Relaxed surfaces of ZnZrNb2O8 (C2/c)

Miller indices refer to the conventional cell with roughly a = 9.6 Å, b = 11.4 Å, c = 5.1 Å, beta = 91.2°. A slab's termination, or an adsorbate's site, needn't be the most stable one. Unless it was free, the lattice is the bulk crystal's, which may come from another functional.

A (010) slab (8 Nb, 32 O, 4 Zn and 4 Zr atoms), relaxed in r2SCAN:
48
Lattice="5.0548 0 0 0.4518 9.6554 0 0 0 25.0495" pbc="T T F"
O 4.769 1.221 7.605
O 2.721 3.544 7.572
O 5.313 6.112 7.572
O 3.265 8.434 7.605
Zn 1.264 0 8.071
Zr 1.49 4.828 8.549
Nb 3.726 2.292 8.617
Nb 4.308 7.364 8.617
O 2.143 1.319 9.204
O 0.837 8.336 9.204
O 5.079 3.617 9.284
O 2.956 6.038 9.284
O 2.598 3.574 10.227
O 0.381 6.082 10.227
O 4.639 1.366 10.372
O 3.395 8.29 10.372
Nb 1.214 2.196 10.868
Nb 1.765 7.459 10.868
Zr 4.017 4.828 11.164
Zn 3.791 0 11.627
O 0.504 3.635 11.893
O 2.475 6.02 11.893
O 2.098 1.11 12.057
O 0.882 8.545 12.057
O 3.183 3.718 12.993
O 4.851 5.938 12.993
O 4.777 1.193 13.156
O 3.257 8.463 13.156
Zn 1.49 4.828 13.422
Zr 1.264 0 13.885
Nb 4.067 2.631 14.181
Nb 3.967 7.024 14.181
O 0.642 3.462 14.677
O 2.338 6.193 14.677
O 2.683 1.254 14.822
O 5.351 8.401 14.822
O 0.202 1.21 15.765
O 3.138 3.509 15.846
O 4.896 6.147 15.846
O 2.777 8.445 15.765
Nb 1.555 2.536 16.432
Nb 1.424 7.119 16.432
Zr 3.791 0 16.501
Zn 4.017 4.828 16.979
O 0.512 3.607 17.445
O 2.467 6.049 17.445
O 2.56 1.284 17.478
O 0.419 8.371 17.478

A (22-1) slab (16 Nb, 64 O, 8 Zn and 8 Zr atoms), relaxed in r2SCAN:
96
Lattice="7.3343 0 0 -1.2763 12.2393 0 0 0 26.5286" pbc="T T F"
O 0.659 11.391 7.516
O 3.881 3.454 7.832
O -0.447 8.801 7.81
O 1.018 1.965 7.874
O 5.276 5.939 8.071
O 3.909 8.24 8.094
Zn 1.855 3.717 8.382
O 2.17 5.787 8.403
O 5.352 11.64 8.431
Nb 1.004 0.36 8.646
O -0.151 4.49 8.555
Nb 1.234 9.809 8.583
Zr -0.063 6.554 8.827
Zr 5.244 9.569 8.813
O 2.964 10.516 8.777
Nb 5.298 3.785 8.883
Nb 3.752 6.613 9.021
Zn 4.797 0.192 9.151
O 1.384 8.076 9.381
O 5.606 2.009 9.527
O 2.828 0.807 9.634
O 5.786 7.612 9.899
O 0.087 10.548 9.857
O 4.364 4.838 10.146
O 1.826 3.325 10.446
O 0.502 0.687 10.654
O 0.553 6.011 10.803
O 3.516 7.322 10.878
O 5.019 9.901 10.892
O 3.72 12.232 11.174
Nb 2.503 1.566 11.36
O 6.435 3.605 11.428
Zn 1.622 7.816 11.441
Zr 6.286 1.551 11.714
Nb 0.821 4.379 11.682
O 2.013 9.852 11.651
Nb 5.271 7.801 11.835
O 4.09 2.344 11.886
Zr -0.198 10.682 11.923
O -0.321 8.605 12.005
Zn 4.455 4.363 12.059
Nb 3.592 10.62 12.165
O 1.112 12.223 12.423
O 2.583 4.957 12.597
O 5.476 6.114 12.57
O 1.087 2.358 12.668
O 5.584 11.603 12.899
O 4.282 8.903 13.082
O 1.62 7.403 13.447
O 0.319 4.702 13.63
O 6.091 1.707 13.861
O 3.319 11.348 13.931
O 0.426 10.191 13.959
O 4.79 4.082 14.105
Nb 2.311 5.685 14.364
O 6.223 7.7 14.524
Zn 1.447 11.942 14.47
O 3.089 1.722 14.643
Zr 6.101 5.623 14.606
Nb 0.632 8.504 14.694
Zr 0.892 2.515 14.815
Nb 5.081 11.926 14.847
O 3.889 6.453 14.877
O 0.744 0.461 15.1
Zn 4.28 8.489 15.088
Nb 4.676 2.5 15.168
O 2.183 4.073 15.354
O 0.884 6.405 15.636
O 2.386 8.983 15.651
O 5.35 10.294 15.725
O 6.677 3.379 15.874
O 5.353 0.741 16.083
O 1.538 11.467 16.383
O 0.116 8.693 16.629
O 5.816 5.757 16.671
O 4.35 3.259 16.894
O 1.573 2.057 17.001
O 4.519 8.229 17.148
Zn 2.382 3.874 17.377
Nb 2.15 9.692 17.508
Nb 1.881 0.281 17.646
Zr 0.658 6.736 17.716
Zr 5.965 9.751 17.702
O 2.939 5.789 17.752
Nb 6.174 3.706 17.882
Nb 4.668 6.496 17.945
O 6.053 11.815 17.974
Zn 5.323 0.348 18.146
O 0.55 4.665 18.098
O 3.733 10.518 18.125
O 1.993 8.065 18.435
O 0.626 10.366 18.457
O 3.298 0.611 18.696
O 6.16 2.101 18.655
O 6.349 7.504 18.718
O 5.243 4.914 19.013

A (021) slab (12 Nb, 48 O, 6 Zn and 6 Zr atoms), relaxed in r2SCAN:
72
Lattice="8.7784 0 0 3.7169 8.2348 0 0 0 26.141" pbc="T T F"
O 8.272 7.5 7.412
O 2.746 2.6 7.482
Zn 1.859 0.989 7.916
O 6.785 0.96 8.102
O 7.649 3.767 8.062
O 10.198 5.014 8.128
O 5.038 7.426 8.089
Zr 8.392 5.721 8.256
O 4.639 4.648 8.402
Nb 2.908 3.986 8.667
Nb 5.057 0.458 8.872
Nb 7.502 2.353 9.22
O 9.338 1.746 9.322
O 3.247 0.698 9.378
Nb 5.029 6.26 9.472
O 6.948 5.848 9.653
O 5.504 2.134 9.846
O 9.249 7.156 9.84
O 3.115 6.031 9.941
O 2.808 3.179 10.352
Zr 1.88 1.263 10.931
O 7.608 3.294 10.938
O 5.049 7.536 11.03
O 7.496 0.752 11.215
Zr 10.83 6.986 11.341
Zn 4.586 3.009 11.424
O 5.155 4.96 11.422
Zn 7.76 5.152 11.356
O 9.767 5.191 11.817
O 3.619 1.071 12.056
O 9.698 2.249 12.405
O 7.144 6.444 12.602
Nb 7.519 2.08 12.667
Nb 5.116 6.172 12.858
O 3.256 6.551 12.932
O 5.757 2.52 13.065
O 9.519 7.701 13.076
O 3.241 3.67 13.209
Nb 10.159 4.049 13.283
O 8.131 3.777 13.539
Nb 7.757 8.141 13.474
O 5.578 7.972 13.736
O 7.94 0.915 14.085
O 5.509 5.03 14.324
O 10.121 5.262 14.719
Zn 10.69 7.213 14.717
Zr 4.446 3.236 14.8
Zn 7.515 5.069 14.785
O 4.063 1.234 14.926
O 1.449 2.685 15.111
Zr 0.901 0.724 15.21
O 7.668 6.927 15.203
O 3.689 7.043 15.789
O 3.382 4.19 16.2
O 6.027 3.065 16.3
O 9.772 8.087 16.295
O 8.328 4.373 16.488
Nb 10.247 3.961 16.669
O 2.221 0.241 16.818
O 8.312 1.288 16.763
Nb 7.774 7.868 16.921
Nb 6.502 1.528 17.269
Nb 3.59 6.236 17.474
O 10.636 5.574 17.739
Zr 6.884 4.5 17.885
O 4.774 1.026 18.039
O 5.078 5.208 18.013
O 1.459 2.795 18.052
O 7.627 6.455 18.079
Zn 0.921 0.998 18.225
O 7.004 2.721 18.729
O 3.752 7.621 18.659

A (021) slab (20 Nb, 80 O, 10 Zn and 10 Zr atoms), relaxed in r2SCAN:
120
Lattice="8.7784 0 0 3.7169 8.2348 0 0 0 33.5904" pbc="T T F"
O 8.318 7.658 7.329
O 2.763 2.739 7.388
Zn 1.895 1.121 7.833
O 7.675 3.889 7.995
O 10.208 5.148 8.02
O 5.09 7.553 7.972
O 6.847 1.072 8.07
Zr 8.411 5.859 8.142
O 4.663 4.775 8.292
Nb 2.926 4.127 8.569
Nb 5.087 0.593 8.808
O 9.379 1.884 9.246
Nb 7.539 2.487 9.166
O 3.277 0.838 9.299
Nb 5.06 6.388 9.359
O 6.983 5.979 9.547
O 5.551 2.271 9.779
O 3.132 6.164 9.802
O 9.278 7.293 9.778
O 2.824 3.312 10.248
Zr 1.892 1.409 10.861
O 7.684 3.435 10.898
O 5.03 7.684 10.896
O 7.597 0.922 11.203
Zn 7.881 5.291 11.22
Zr 10.921 7.158 11.229
Zn 4.602 3.148 11.328
O 5.153 5.095 11.275
O 9.835 5.353 11.771
O 3.676 1.182 11.917
O 9.78 2.42 12.383
O 7.153 6.574 12.385
Nb 7.605 2.275 12.656
Nb 5.149 6.277 12.736
O 3.286 6.682 12.84
O 5.802 2.641 12.938
O 9.602 7.828 12.965
O 3.288 3.791 13.102
Nb 10.216 4.232 13.253
Nb 7.807 8.17 13.262
O 8.205 3.962 13.586
O 5.627 8.079 13.603
O 8.055 1.108 14.076
O 5.503 5.126 14.151
Zn 10.848 7.376 14.578
O 3.986 1.257 14.739
Zr 4.524 3.237 14.661
O 10.308 5.415 14.746
O 7.792 6.946 15.027
Zr 1.1 0.928 15.098
O 1.618 2.909 15.076
Zn 7.298 4.954 15.131
O 3.834 7.238 15.622
O 6.337 2.977 15.687
O 6.164 0.119 16.095
O 3.701 4.324 16.169
Nb 10.336 4.252 16.59
Nb 7.858 8.09 16.553
O 2.301 0.312 16.665
O 8.498 4.498 16.735
O 8.622 1.462 16.855
O 6.041 5.647 16.926
Nb 6.784 1.708 17.001
Nb 4.201 6.104 17.037
O 4.641 1.636 17.421
O 10.956 5.841 17.495
O 2.005 2.982 17.904
O 8.225 6.956 17.968
Zn 1.044 1.005 18.459
O 6.724 3.051 18.514
Zr 7.242 5.031 18.492
O 4.267 7.248 18.564
O 6.812 0.544 18.845
Zr 3.818 2.722 18.93
O 4.355 4.702 18.851
Zn 9.989 6.818 19.013
O 2.839 0.833 19.439
O 9.065 4.851 19.514
O 8.915 1.997 20.004
O 6.432 6.115 19.988
Nb 6.904 1.727 20.337
Nb 4.252 6.025 20.329
O 5.054 2.168 20.488
O 11.236 6.366 20.626
O 2.54 3.318 20.652
O 8.773 7.512 20.75
Nb 9.515 3.685 20.935
Nb 6.91 7.917 20.854
O 7.34 3.54 21.208
O 4.906 7.62 21.206
O 4.666 4.778 21.673
O 7.285 0.606 21.819
O 3.189 0.864 22.316
Zn 3.74 2.811 22.263
Zn 0.461 0.669 22.371
O 9.523 5.037 22.387
Zr 9.917 7.036 22.361
O 9.436 2.524 22.693
Zr 6.45 4.55 22.73
O 7.029 6.511 22.694
O 5.517 2.648 23.343
O 2.791 3.688 23.812
O 11.56 6.901 23.812
O 8.927 8.03 23.788
O 5.076 8.215 24.044
Nb 6.999 7.806 24.232
O 7.742 4.075 24.344
O 5.065 5.121 24.291
Nb 9.582 3.472 24.424
Nb 3.255 5.366 24.783
Nb 5.416 1.832 25.021
O 3.679 1.185 25.298
Zr 8.709 0.101 25.448
O 10.273 4.888 25.52
O 6.912 0.811 25.57
O 9.446 2.07 25.596
O 6.969 6.641 25.618
Zn 6.447 4.838 25.758
O 5.579 3.221 26.202
O 3.741 6.537 26.262

A (110) slab (8 Nb, 32 O, 4 Zn and 4 Zr atoms), relaxed in r2SCAN with the first 24 atoms held:
48
Lattice="5.0548 0 0 0.2259 7.3309 0 0 0 30.8335" pbc="T T F"
O 2.468 1.418 12.3
O 0.351 5.173 12.436
Zr 4.017 0.084 12.708
Nb 3.984 3.835 13.023
O 2.878 5.869 13.045
O 4.848 2.21 13.082
O 2.343 3.622 14.019
O 0.738 7.187 14.085
Zn 1.49 1.768 14.182
Nb 1.456 5.465 14.449
O 3.186 0.737 14.766
O 4.871 4.506 14.793
O 0.636 1.852 16.041
O 2.32 5.622 16.067
Nb 4.05 0.893 16.384
Zn 4.017 4.59 16.651
O 4.995 6.502 16.749
O 3.163 2.737 16.815
O 2.628 0.489 17.788
Nb 1.523 2.524 17.811
O 0.659 4.148 17.751
Zr 1.49 6.274 18.125
O 0.101 1.185 18.398
O 3.039 4.94 18.534
O 3.853 6.942 7.51
O 0.934 0.883 8.83
Nb 4.577 7.211 9.025
O 0.282 5.375 9.406
O 3.516 1.835 9.525
Zn 4.442 3.563 9.667
Nb 1.836 1.477 10.434
O 3.109 6.825 10.446
O 1.105 3.198 10.496
Zr 1.668 5.393 10.941
O 0.416 0.104 11.198
O 3.331 4.082 11.231
O 2.176 2.276 19.603
O 5.09 6.255 19.635
Zr 3.838 0.966 19.892
O 4.402 3.161 20.338
Nb 3.671 4.881 20.399
O 2.624 6.864 20.387
Zn 1.065 2.795 21.167
O 1.991 4.524 21.308
O 0.17 0.983 21.427
Nb 1.156 6.478 21.808
O 4.573 5.476 22.004
O 1.879 6.748 23.323

A (11-2) slab (20 Nb, 80 O, 10 Zn and 10 Zr atoms), relaxed in r2SCAN:
120
Lattice="7.3343 0 0 -2.0854 15.2251 0 0 0 27.6792" pbc="T T F"
O 0.561 13.82 7.115
O 3.599 4.863 7.86
O 2.75 11.929 7.868
O 2.971 15.128 8.259
O 5.666 2.958 8.447
Nb 1.99 13.476 8.374
Zr -0.977 14.08 8.381
O 5.26 10.372 8.644
Zn 1.803 4.945 8.663
O 0.546 0.871 8.8
Nb 5.162 4.732 8.809
O -0.156 5.384 8.833
O 0.128 8.587 8.901
O 0.047 12.321 9.14
O 5.185 6.818 9.346
Nb -0.408 10.356 9.306
Zn 3.424 10.682 9.301
O 4.747 13.407 9.264
Zr 5.852 1.254 9.523
O 0.479 14.802 9.566
O 2.117 6.576 9.745
O 1.636 3.334 9.885
Nb 2.129 1.448 9.972
Zr -0.093 7.029 10.156
O 1.637 10.425 10.224
O 3.93 1.81 10.275
O 2.357 13.188 10.305
O 4.37 4.745 10.497
Nb 3.726 6.957 10.632
O 3.695 8.816 10.763
O 6.431 2.869 10.995
O 4.313 11.334 11.042
O -0.748 10.018 11.108
Nb 4.202 13.161 11.122
Zn 0.601 13.147 11.158
O 5.89 0.07 11.366
O 1.276 1.339 11.57
Nb 0.652 3.586 11.688
O 0.451 5.401 11.702
O 1.068 8.02 11.734
O -1.305 13.674 11.699
Zn 4.366 3.293 11.82
O 5.66 7.421 11.77
Nb 1.378 9.854 12.009
Zr 4.917 9.629 12.306
O 1.088 14.79 12.424
O 3.379 6.494 12.474
O 0.712 11.779 12.531
O 2.518 3.461 12.641
O 3.393 13.249 12.932
O 2.933 10.149 12.991
Zr -0.925 15.127 13.114
Nb 2.753 15.155 13.124
O 4.856 1.86 13.225
O 5.362 4.62 13.228
Zn 1.522 6.548 13.302
O 0.243 2.936 13.522
Nb 5.246 6.493 13.512
O 5.301 11.337 13.536
O 0.081 9.703 13.643
O 4.856 8.536 14.037
O -0.364 6.902 14.143
O 6.78 0.078 14.158
Nb -0.308 11.746 14.168
Zn 3.415 11.691 14.377
O 2.167 1.154 14.455
O -0.424 13.619 14.451
Nb 2.185 3.084 14.555
Zr 5.863 3.112 14.565
O 1.545 4.99 14.748
O 2.004 8.089 14.688
O 2.42 14.778 15.038
O 4.225 6.46 15.149
O 1.558 11.745 15.205
O 3.849 3.449 15.256
Zr 0.02 8.61 15.374
Nb 3.56 8.385 15.671
O 3.869 10.219 15.945
O -0.723 10.818 15.91
Zn 0.572 14.946 15.859
O 6.243 4.565 15.98
O 4.487 12.838 15.977
Nb 4.286 14.653 15.992
O 5.746 1.675 16.109
O 1.133 2.944 16.313
Zn 4.336 5.092 16.521
Nb 0.735 5.078 16.557
O 0.625 6.904 16.637
O 5.686 8.221 16.571
O 0.592 0.144 16.684
O 1.243 9.423 16.916
Nb 1.211 11.282 17.047
O 0.568 13.494 17.182
O 3.093 1.203 17.404
O 2.581 5.05 17.374
O 3.3 7.814 17.455
Zr 5.03 11.21 17.523
Nb 4.894 1.566 17.707
O 3.302 14.905 17.794
O 2.821 11.663 17.934
O 4.458 3.437 18.113
Zr 1.171 1.76 18.156
O -0.247 11.421 18.333
O 0.19 4.832 18.415
Zn 1.514 7.557 18.379
Nb 5.346 7.882 18.373
O 4.891 5.917 18.539
O 4.81 9.652 18.778
O 5.094 12.855 18.846
O 6.477 2.143 18.879
Nb -0.225 13.507 18.87
O -0.323 7.867 19.036
Zn 3.134 13.294 19.016
O 1.357 0.056 19.232
Zr 5.914 4.159 19.298
Nb 2.947 4.763 19.305
O 1.967 3.111 19.421
O 2.188 6.31 19.812
O 1.338 13.376 19.819
O 4.376 4.418 20.565

A (31-1) slab (16 Nb, 64 O, 8 Zn and 8 Zr atoms), relaxed in r2SCAN with the first 38 atoms held:
96
Lattice="8.7784 0 0 4.625 11.4035 0 0 0 26.7355" pbc="T T F"
O 10.667 11.235 11.051
O 9.085 3.96 11.406
Zn 3.514 3.487 11.807
O 2.211 1.882 11.907
O 5.308 4.514 11.899
O 7.989 9.229 11.875
Nb 5.682 9.394 11.983
Nb 9.158 1.976 12.063
O 9.531 6.856 12.147
O 3.85 9.489 12.139
O 6.851 2.142 12.17
Zn 11.326 7.883 12.238
O 5.755 7.411 12.64
Nb 9.186 5.203 12.879
O 4.173 0.135 12.995
O 2.435 4.718 13.037
Zr 11.31 11.163 13.038
O 8.651 0.452 13.08
O 7.353 5.238 13.382
O 10.267 9.386 13.354
O 4.344 2.769 13.656
O 8.822 3.085 13.741
Zr 6.31 3.46 13.698
O 6.406 9.906 13.698
Nb 8.434 9.421 13.856
O 3.087 7.213 14.096
Zn 6.294 6.74 14.497
O 6.144 1.079 14.565
O 4.992 5.135 14.597
O 8.089 7.767 14.589
Nb 3.837 1.244 14.673
O 2.006 1.339 14.828
Nb 3.16 5.23 14.753
O 12.312 10.11 14.837
O 9.631 5.395 14.86
Zn 5.328 11.137 14.928
O 8.535 10.664 15.33
O 6.953 3.389 15.684
O 6.245 9.072 6.916
O 9.744 9.864 7.438
Nb 7.757 9.82 7.795
O 3.377 7.208 7.939
O 6.812 11.318 8.268
Zr 5.125 8.065 8.37
O 6.33 0.69 8.709
O 7.586 8.118 8.675
O 12.69 9.912 8.748
Nb 10.781 10.192 9.026
O 5.185 6.131 9.245
Zn 5.166 11.357 9.299
O 6.961 3.473 9.449
Nb 2.822 6.062 9.438
O 9.671 6.13 9.369
O 8.708 10.195 9.626
O 3.028 4.321 9.716
Zn 8.323 4.77 9.728
O 10.621 8.544 10.1
Nb 6.39 1.921 10.183
O 8.477 1.385 10.348
O 5.639 8.388 10.319
Zr 8.682 7.926 10.377
O 4.492 1.951 10.538
O 7.431 6.256 10.734
O 6.245 10.945 10.962
Zr 3.608 0.184 11.083
Nb 5.57 6.196 11.131
O 3.515 6.635 11.124
O 5.327 7.989 15.612
Nb 12.05 8.428 15.604
Zr 9.387 3.037 15.653
O 2.597 3.679 15.774
O 10.189 8.368 16.001
O 8.503 1.269 16.198
O 4.518 1.836 16.387
O 3.203 6.236 16.416
Zr 8.938 6.697 16.359
Nb 6.605 1.299 16.553
O 6.999 6.08 16.635
Zn 9.297 9.854 17.007
O 5.814 10.303 17.02
O 8.912 4.429 17.11
Nb 6.019 8.562 17.298
O 10.659 11.15 17.286
Zn 3.675 3.267 17.437
O 7.949 8.494 17.367
O 3.657 8.493 17.49
Nb 6.839 4.432 17.709
O 6.665 2.53 18.026
O 4.93 4.712 17.987
O 10.035 6.506 18.06
Zr 3.716 6.559 18.366
O 2.03 3.306 18.467
O 5.464 7.416 18.797
Nb 9.863 4.804 18.94
O 7.876 4.76 19.297
O 2.597 5.552 19.82

A (13-2) slab (24 Nb, 96 O, 12 Zn and 12 Zr atoms), relaxed in r2SCAN with the first 56 atoms held:
144
Lattice="8.7784 0 0 -4.1253 14.9545 0 0 0 27.7917" pbc="T T F"
Zr 2.14 6.965 11.602
Nb -0.075 14.119 11.603
O 1.137 4.886 11.763
O -2.382 14.143 11.799
O 1.037 1.807 11.89
O -2.482 11.064 11.927
Nb 7.509 1.832 12.086
Zr 5.294 8.986 12.087
O 5.677 1.93 12.239
O 7.043 5.821 12.444
O 2.782 8.783 12.406
O 2.52 11.265 12.641
O 3.316 3.068 12.678
O -1.518 8.721 12.728
Nb 5.015 5.467 12.811
Nb 1.482 3.505 12.929
Zn -0.687 10.697 12.89
Zn 3.06 13.229 12.85
O 8.015 0.25 13.013
O 3.182 5.903 13.063
O -0.148 12.661 13.1
O 3.715 0.189 13.334
O -0.545 3.15 13.296
O 0.821 7.041 13.501
Nb -1.011 7.14 13.654
Zr -2.922 14.94 13.653
O 4.854 12.862 13.814
O 5.46 7.164 13.85
O 4.754 9.783 13.941
O 5.36 4.085 13.978
Zr 4.358 2.006 14.139
Nb 2.447 9.807 14.137
O 0.615 9.906 14.291
O 1.846 1.804 14.457
O 1.981 13.796 14.495
O 1.584 4.286 14.692
O -1.746 11.044 14.729
O 6.325 1.742 14.779
Zn 7.155 3.718 14.941
Zn 2.123 6.249 14.901
Nb -0.046 13.442 14.862
Nb 5.199 11.48 14.98
O 2.954 8.226 15.064
O -1.88 13.878 15.114
O -1.084 5.682 15.151
O 3.172 11.126 15.347
O -1.346 8.164 15.385
O 8.663 0.062 15.552
Nb 6.831 0.161 15.705
Zr 4.92 7.961 15.704
O 4.524 0.185 15.901
O 3.918 5.882 15.865
O 3.818 2.803 15.992
O 0.299 12.06 16.029
Nb 1.511 2.828 16.188
Zr -0.704 9.982 16.19
O 3.614 1.171 7.35
O 6.695 1.208 7.587
O 7.56 4.142 7.825
O 1.35 5.009 7.755
O -0.354 7.894 7.904
O 4.416 4.936 8.138
Nb 4.947 0.833 8.398
Zr -0.313 6.039 8.377
O 4.842 7.875 8.46
O -0.078 10.506 8.534
O 0.524 2.01 8.643
O 1.413 13.93 8.608
Nb 7.492 2.564 8.713
Nb 2.756 4.418 8.763
Zn 0.534 12.225 8.949
Zn 5.409 9.619 9.009
O -2.987 11.476 9.056
O -3.431 14.126 9.283
O 5.506 2.388 9.393
O 6.725 5.963 9.481
Nb 4.935 6.379 9.456
Nb -0.151 9.006 9.537
O 2.364 11.748 9.634
Zr 3.329 13.793 9.693
O 2.685 2.908 9.837
O 2.885 5.879 9.931
Zr 1.443 0.922 10.042
O 1.844 8.627 10.048
O 3.612 0.5 10.22
O 0.298 6.667 10.225
O -1.906 8.889 10.179
O 7.724 0.765 10.365
O -0.747 12.771 10.397
O 7.71 3.258 10.61
O 4.233 9.902 10.615
Nb -2.756 12.361 10.633
Zn 4.421 2.849 10.941
Nb 2.345 10.37 10.926
Zn -0.752 5.097 11.017
O 4.977 4.727 11.094
O 4.597 7.223 11.243
O 0.405 10.206 11.231
O 4.182 12.804 11.163
O 1.736 13.967 11.372
O -0.3 2.98 16.42
O 5.618 9.724 16.549
O 6.032 4.142 16.628
O 1.031 6.74 16.56
O 5.237 12.219 16.697
Zn 2.188 11.85 16.775
Nb -0.909 6.577 16.866
Zn -2.985 14.098 16.851
Nb 4.192 4.586 17.159
O 5.981 7.045 17.176
O 2.504 13.689 17.181
O 6.615 1.228 17.426
O 2.183 4.176 17.394
O 1.95 1.493 17.571
O 3.342 8.058 17.613
O 1.138 10.28 17.567
Zr 4.118 1.07 17.749
O -0.408 8.319 17.744
O -1.449 11.068 17.861
O -1.249 14.039 17.955
Zr 6.885 3.154 18.099
O -0.928 5.199 18.158
Nb 1.587 7.941 18.255
Nb 5.28 10.567 18.335
O 3.489 10.984 18.311
O 4.708 14.559 18.399
O 4.867 2.821 18.509
O 4.423 5.471 18.735
Zn 0.902 4.721 18.843
Zn 4.806 7.328 18.782
Nb -1.32 12.529 19.029
Nb 2.723 14.383 19.079
O 0.912 14.937 19.149
O 0.023 3.016 19.183
O 1.514 6.441 19.258
O 5.372 9.072 19.331
Nb 0.614 1.159 19.393
Zr 1.749 10.908 19.414
O -2.98 12.01 19.654
O 1.79 9.053 19.887
O 0.086 11.938 20.037
O 2.654 12.805 19.966
O 7.645 0.784 20.205
O 1.947 0.821 20.441

A (011) slab (20 Nb, 80 O, 10 Zn and 10 Zr atoms), relaxed in r2SCAN:
120
Lattice="9.666 0 0 -0.2363 12.134 0 0 0 27.6389" pbc="T T F"
O 1.515 1.562 7.464
O 5.952 1.577 7.455
Zn 0.09 2.837 7.849
Zr 4.516 3.016 7.813
O 8.557 4.325 7.832
O 3.015 4.365 7.893
O 0.89 11.064 8.505
O 5.883 11.085 8.549
O 5.84 4.119 8.636
Nb 2.085 0.498 8.848
Nb 6.803 0.605 8.835
O 8.521 1.64 8.935
O 3.714 1.794 9.095
Nb 7.514 4.9 9.218
O 7.906 6.726 9.313
O 1.009 3.439 9.524
Nb 2.364 4.794 9.654
O 3.059 6.614 9.662
O 0.88 8.482 9.738
O 5.738 8.518 9.814
Zn 4.724 10.204 9.933
Zr 9.463 10.189 10.038
O 3.131 11.515 10.176
O 7.921 11.584 10.319
O 1.191 0.845 10.424
O 6.056 1.022 10.473
O 8.306 4.046 10.684
O 6.076 5.734 10.745
Zr 9.37 2.283 10.798
O 3.639 4.081 10.787
Nb 6.895 7.598 10.787
Zn 4.579 2.224 10.925
O 1.09 5.767 10.878
Nb 1.981 7.613 10.914
O 8.253 8.921 11.187
O 3.345 8.975 11.297
O 0.836 10.53 11.642
O 5.622 10.502 11.743
Nb 2.302 11.781 11.934
Nb 6.92 11.818 12.016
O 3.294 1.469 12.136
O 8.145 1.547 12.235
O 5.744 3.287 12.188
Zr 4.81 5.247 12.204
O 0.943 3.148 12.257
Zn 9.519 5.053 12.256
O 8.115 6.443 12.497
O 3.28 6.574 12.573
O 5.841 7.662 12.551
O 1.082 7.814 12.686
Zr 4.451 9.108 12.999
Zn 9.319 9.169 13.008
O 1.246 0.587 13.201
O 3.406 11.052 13.176
O 8.166 11.127 13.18
O 6.047 0.703 13.31
Nb 2.264 2.526 13.486
Nb 6.811 2.56 13.533
O 3.473 3.914 13.586
O 8.228 3.869 13.672
O 5.799 5.35 13.967
O 0.888 5.305 14.052
Nb 7.215 6.658 14.106
Nb 2.097 6.693 14.153
O 7.979 8.516 14.329
O 3.114 8.632 14.438
O 5.625 10.225 14.459
O 0.718 10.301 14.463
Zn 4.707 0.049 14.631
Zr 9.575 0.11 14.64
O 3.279 1.404 14.952
O 8.185 1.556 15.088
O 1.08 2.645 15.066
O 5.912 2.775 15.142
Zr 9.216 3.972 15.435
Zn 4.507 4.166 15.383
O 3.418 6.071 15.382
O 5.881 7.672 15.404
O 8.283 5.931 15.451
O 1.067 7.75 15.503
Nb 6.87 9.535 15.623
Nb 1.822 9.572 15.705
O 8.168 10.85 15.895
O 3.288 10.823 15.997
O 1.016 0.244 16.342
O 5.773 0.298 16.452
Nb 2.379 1.606 16.725
Zn 9.448 6.995 16.714
O 3.271 3.451 16.761
Zr 4.656 6.935 16.841
Nb 7.131 1.621 16.852
O 7.95 3.484 16.894
O 0.721 5.138 16.852
O 5.72 5.172 16.955
O 7.97 8.197 17.166
O 3.169 8.373 17.215
O 5.869 9.769 17.32
O 0.994 9.838 17.463
Zr 4.327 11.163 17.601
Zn 9.066 11.148 17.706
O 8.289 0.701 17.824
O 3.48 0.736 17.9
O 1.301 2.605 17.977
Nb 1.997 4.425 17.985
O 3.352 5.78 18.115
O 6.121 2.493 18.325
Nb 6.512 4.319 18.421
O 0.647 7.425 18.544
O 5.505 7.579 18.704
Nb 7.224 8.614 18.804
Nb 2.276 8.72 18.791
O 8.186 5.1 19.003
O 3.234 10.289 19.134
O 7.908 10.268 19.09
O 1.345 4.853 19.746
O 5.47 4.894 19.807
Zr 9.51 6.203 19.826
Zn 4.27 6.381 19.79
O 8.074 7.642 20.184
O 2.845 7.656 20.175

A (11-1) slab (12 Nb, 48 O, 6 Zn and 6 Zr atoms), relaxed in r2SCAN:
72
Lattice="7.3343 0 0 -1.1206 8.7066 0 0 0 28.4833" pbc="T T F"
O 3.63 4.478 7.582
Zn 1.83 4.752 8.373
O -0.113 5.321 8.401
Nb 5.216 4.6 8.504
O 5.245 6.772 8.498
O 5.792 2.853 8.716
O 2.1 6.652 8.945
O 4.867 0.222 9.315
O 0.668 0.889 9.286
Zr -0.109 7.139 9.48
Nb 3.751 7.129 9.729
O 1.648 3.502 9.944
O 4.407 5.047 10.135
Zr 6.165 1.474 10.218
Nb 2.244 1.512 10.427
O 1.249 8.378 10.681
O 3.962 2.154 10.754
O 5.685 7.712 10.76
O 0.453 5.933 11.142
O 6.425 3.354 11.196
Nb 0.754 4.144 11.552
O 3.431 7.115 11.662
Zn 4.389 3.924 11.775
O 1.226 1.936 11.927
O 5.946 0.835 12.402
Zn 1.595 7.398 12.466
O 2.538 4.356 12.551
Nb 5.225 7.349 12.671
O 5.414 5.512 12.88
O -0.365 8.002 13.13
O 3.127 0.554 13.324
O 0.315 3.92 13.534
O 4.776 3.011 13.605
Zr 1.03 1.197 13.882
Nb 4.755 1.139 13.956
O 1.61 6.38 14.208
O 4.293 7.893 14.276
Nb 2.268 4.428 14.527
Zr 5.993 4.37 14.601
O 6.708 1.647 14.949
O 2.247 2.556 14.878
O 3.896 5.013 15.159
O 6.267 6.271 15.353
O 1.609 0.055 15.604
Nb 0.678 6.924 15.813
O 4.485 1.211 15.932
Zn 4.307 6.876 16.017
O 1.077 4.732 16.081
O 5.797 3.631 16.556
Zn 2.634 1.643 16.708
O 2.471 7.158 16.821
Nb 6.269 1.423 16.932
O 0.598 2.213 17.288
O 5.45 8.341 17.342
O 3.061 3.413 17.729
O 0.218 6.561 17.724
O 4.653 5.895 17.803
Nb 4.779 4.055 18.056
O 2.616 0.52 18.348
Zr 0.858 4.093 18.265
O 5.375 2.065 18.539
Nb 2.151 7.144 18.755
Zr 6.011 7.135 19.003
O 6.355 4.678 19.197
O 2.156 5.345 19.168
O 3.802 7.621 19.538
O 1.231 2.714 19.767
Nb 1.807 0.967 19.979
O 0.658 7.502 19.985
O 7.136 0.246 20.082
Zn 5.193 0.815 20.11
O 3.393 1.089 20.901
